Relaxed crystal structures

Ba2CaWO6 (I4/m), relaxed in r2SCAN+U:
{"group": "I4/m", "cell": {"a": 5.93, "c": 8.443}, "sites": [["Ba", "4d", 0, 0.5, 0.25], ["Ca", "2a", 0, 0, 0], ["W", "2b", 0, 0, 0.5], ["O", "4e", 0, 0, 0.2717], ["O", "8h", 0.2999, 0.2442, 0]]}

Ra2CaWO6 (Fm-3m), relaxed in r2SCAN+U:
{"group": "Fm-3m", "cell": {"a": 8.505}, "sites": [["Ra", "8c", 0.25, 0.25, 0.25], ["Ca", "4b", 0.5, 0.5, 0.5], ["W", "4a", 0, 0, 0], ["O", "24e", 0.2272, 0, 0]]}

PbWO4 (I41/a), relaxed in r2SCAN+U:
{"group": "I4_1/a", "origin": 2, "cell": {"a": 5.485, "c": 12.013}, "sites": [["Pb", "4b", 0, 0.25, 0.625], ["W", "4a", 0, 0.25, 0.125], ["O", "16f", 0.2312, 0.1077, 0.0425]]}

SnWO4 (P213), relaxed in r2SCAN+U:
{"group": "P2_13", "cell": {"a": 7.368}, "sites": [["Sn", "4a", 0.837, 0.837, 0.837], ["W", "4a", 0.1636, 0.1636, 0.1636], ["O", "4a", 0.3014, 0.3014, 0.3014], ["O", "12b", 0.135, 0.275, 0.9503]]}

Pb2WO5 (C2/m), relaxed in r2SCAN+U:
{"group": "C2/m", "cell": {"a": 14.272, "b": 5.835, "c": 7.381, "beta": 113.25}, "sites": [["Pb", "4i", 0.135, 0, 0.1142], ["Pb", "4i", 0.5106, 0, 0.2528], ["W", "4i", 0.1684, 0, 0.6604], ["O", "4i", 0.0884, 0, 0.4012], ["O", "4i", 0.299, 0, 0.6944], ["O", "8j", 0.1449, 0.2431, 0.7809], ["O", "4g", 0, 0.2529, 0]]}

Ba2CaWO6 (R-3), relaxed in r2SCAN+U:
{"group": "R-3", "cell": {"a": 5.954, "c": 14.508}, "sites": [["Ba", "6c", 0, 0, 0.2498], ["Ca", "3b", 0, 0, 0.5], ["W", "3a", 0, 0, 0], ["O", "18f", 0.1827, 0.3033, 0.0765]]}

BaCa2WO6 (R3), relaxed in r2SCAN+U:
{"group": "R3", "cell": {"a": 5.747, "c": 14.932}, "sites": [["Ba", "3a", 0, 0, 0.25], ["Ca", "3a", 0, 0, 0.5032], ["Ca", "3a", 0, 0, 0.7233], ["W", "3a", 0, 0, 0.0126], ["O", "9b", 0.2446, 0.2946, 0.0902], ["O", "9b", 0.7963, 0.6836, 0.9422]]}

CaSnW2O8 (C2), relaxed in r2SCAN+U:
{"group": "I2", "cell": {"a": 5.35, "b": 11.564, "c": 5.322, "beta": 90.07}, "sites": [["Sn", "2a", 0, 0.525, 0], ["Ca", "2b", 0.5, 0.7715, 0], ["W", "2a", 0, 0.0208, 0], ["W", "2b", 0.5, 0.2686, 0], ["O", "4c", 0.7622, 0.9342, 0.1426], ["O", "4c", 0.1454, 0.1069, 0.2401], ["O", "4c", 0.7334, 0.3521, 0.8444], ["O", "4c", 0.6565, 0.1854, 0.2383]]}
